Relaxed point defects in AlNaTe2 (R3)

Each is one defect in a periodic cell, named by the atoms that it adds and removes. Nearby atoms may have rearranged, and its site needn't be the most stable one. Unless it was free, the lattice is the bulk crystal's, which may come from another functional.

One Al vacancy (Al17Na18Te36, net moment 1 μB), relaxed in r2SCAN+rVV10:
71
Lattice="-5.7677 -9.99 0 11.5354 0 0 0 0 23.4324" pbc="T T T"
Al -3.815 -8.348 0.166
Te 3.097 -0.666 0.568
Te 5.253 -8.715 0.989
Te 1.438 -4.485 1.068
Te -3.324 -6.193 1.597
Te 1.118 -9.476 1.694
Na 8.991 -1.554 2.735
Na 5.272 -5.918 2.908
Na 4.307 -0.649 3.4
Al 1.186 -4.316 3.726
Al 1.231 -8.551 4.07
Al -2.479 -6.343 4.108
Te -1.335 -4.004 4.309
Te 2.624 -6.378 4.411
Te -1.072 -8.188 5.228
Te 2.363 -2.408 5.206
Te 6.829 -6.509 5.515
Te 8.176 -0.436 5.563
Na -0.771 -2.441 6.842
Na -3.427 -9.214 6.898
Na 3.605 -7.833 6.963
Al 3.175 -3.12 7.689
Al 6.886 -5.439 7.926
Al 7.059 -1.074 7.882
Te 4.509 -0.985 8.322
Te 4.365 -5.286 8.478
Te 8.252 -3.308 8.464
Te 1.025 -3.227 9.235
Te 2.265 -9.191 9.489
Te -3.587 -7.321 9.48
Na -0.753 -9.292 10.818
Na 2.527 -6.049 10.763
Na -2.218 -4.774 10.937
Al 1.146 -2.277 11.713
Al 3.172 -9.943 11.863
Al 6.946 -7.891 11.883
Te 2.444 -0.123 12.336
Te 10.178 -2.171 12.358
Te 4.457 -7.788 12.559
Te 2.255 -4.187 13.21
Te 6.715 -0.305 13.264
Te 8.01 -6.055 13.523
Na 8.34 -3.041 14.595
Na 3.834 -1.589 14.595
Na 5.013 -5.803 15.027
Al 0.998 -9.28 15.694
Al 1.469 -4.858 15.686
Al -2.505 -6.65 15.922
Te 2.449 -7.217 16.178
Te -1.514 -9.004 16.343
Te -1.01 -4.558 16.404
Te 3.224 -3.403 17.007
Te 7.846 -1.291 17.042
Te 6.879 -6.547 17.525
Na 3.997 -7.73 18.72
Na -1.201 -2.526 18.675
Na -3.27 -9.474 18.785
Al 7.166 -1.394 19.548
Al 3.496 -3.504 19.632
Al 6.981 -5.705 20.054
Te 4.665 -1.226 20.137
Te 1.094 -3.099 20.632
Te 8.222 -3.504 20.746
Te 2.71 -9.553 20.896
Te 4.494 -5.579 20.884
Te -3.11 -7.589 21.204
Na -1.265 -5.259 22.685
Na 6.122 -1.27 22.793
Al 1.26 -2.266 23.11
Na 2.568 -7.32 23.262
Te 10.327 -1.136 23.273
